Crystal record: CsRbLi2HfSe4 (P2)

CsRbLi2HfSe4 was built from Cs2Li2HfSe4 (C222; itself a constructed crystal) by replacing 50% of the Cs by Rb in an ordered pattern.

Method
r2SCAN: meta-GGA DFT (our DFT code), gave the structure
G0W0@PBE: many-body GW (ABINIT), at the r2SCAN geometry
PBEsol: plane-wave DFT (our DFT code), relaxed for itself

Computing times, on virtual CPUs of a shared AMD EPYC server
Method | k-points | One run
r2SCAN (our DFT code) | 5×5×4 | 2.1 min on 1 CPU
PBEsol (our DFT code) | 5×5×4 | 91 s on 1 CPU
r2SCAN+rVV10+SOC (our DFT code) | 5×5×4 | 3.7 min on 8 CPUs
HSE06 (our DFT code) | 3×3×2 | 65 s on 1 CPU
B3LYP+SOC (our DFT code) | 3×3×2 | 3.5 min on 4 CPUs
G0W0@PBE (ABINIT) | 2×2×2 | not given
evGW0@r2SCAN (VASP) | 2×2×2 | not given
One run is the wall time to compute the 9-atom cell from scratch, at fixed geometry with those k-points, plus any analysis of its bands, orbitals and charges, which differs between methods.

The G0W0@PBE gap is rough, as its k-mesh is coarse.

Structure
The crystal is monoclinic (P2). Its primitive cell in POSCAR format:
CsRbLi2HfSe4
1.0
3.0648 -6.9927 0
3.2675 7.0832 0
0 0 6.3052
Li Se Rb Cs Hf
2 4 1 1 1
Direct
0 0 0.0021
0.5 0.5 0.5015
0.8371 0.6389 0.7697
0.1629 0.3611 0.7697
0.6269 0.8246 0.2336
0.3731 0.1754 0.2336
0 0.5 0.2582
0.5 0 0.7301
0.5 0.5 0.0014

Stability
At 0 K, r2SCAN finds a vibration that is very soft or unstable.

Properties
Property | r2SCAN | G0W0@PBE | PBEsol
Band gap (eV) | 3.08 | 4.13 | 2.53
Formation energy (eV/atom) | −1.532 | n/a | −1.300
Volume per atom (Å³) | 31.22 | n/a | 29.89
Bulk modulus (GPa) | n/a | n/a | 17
Harmonic-mean electron mass (m_e) | 1.069 | n/a | 0.946

In r2SCAN the gap is indirect; the valence edge is mainly Se p. The self-consistent evGW0@r2SCAN in the program VASP gives a band gap of 4.57 eV. VdW-DF2 in the program VASP disagrees on the harmonic-mean electron mass, giving 0.576 m_e. Local-orbital LDA in the program GPAW disagrees on the harmonic-mean electron mass, giving 0.595 m_e.